Relaxed crystal structures

BaCl (Fm-3m), relaxed in PBE:
{"group": "Fm-3m", "cell": {"a": 6.379}, "sites": [["Ba", "4a", 0, 0, 0], ["Cl", "4b", 0.5, 0.5, 0.5]]}

SmTe (Fm-3m), relaxed in PBE:
{"group": "Fm-3m", "cell": {"a": 6.28}, "sites": [["Sm", "4a", 0, 0, 0], ["Te", "4b", 0.5, 0.5, 0.5]]}

SrBr (Fm-3m), relaxed in PBE:
{"group": "Fm-3m", "cell": {"a": 6.451}, "sites": [["Sr", "4a", 0, 0, 0], ["Br", "4b", 0.5, 0.5, 0.5]]}
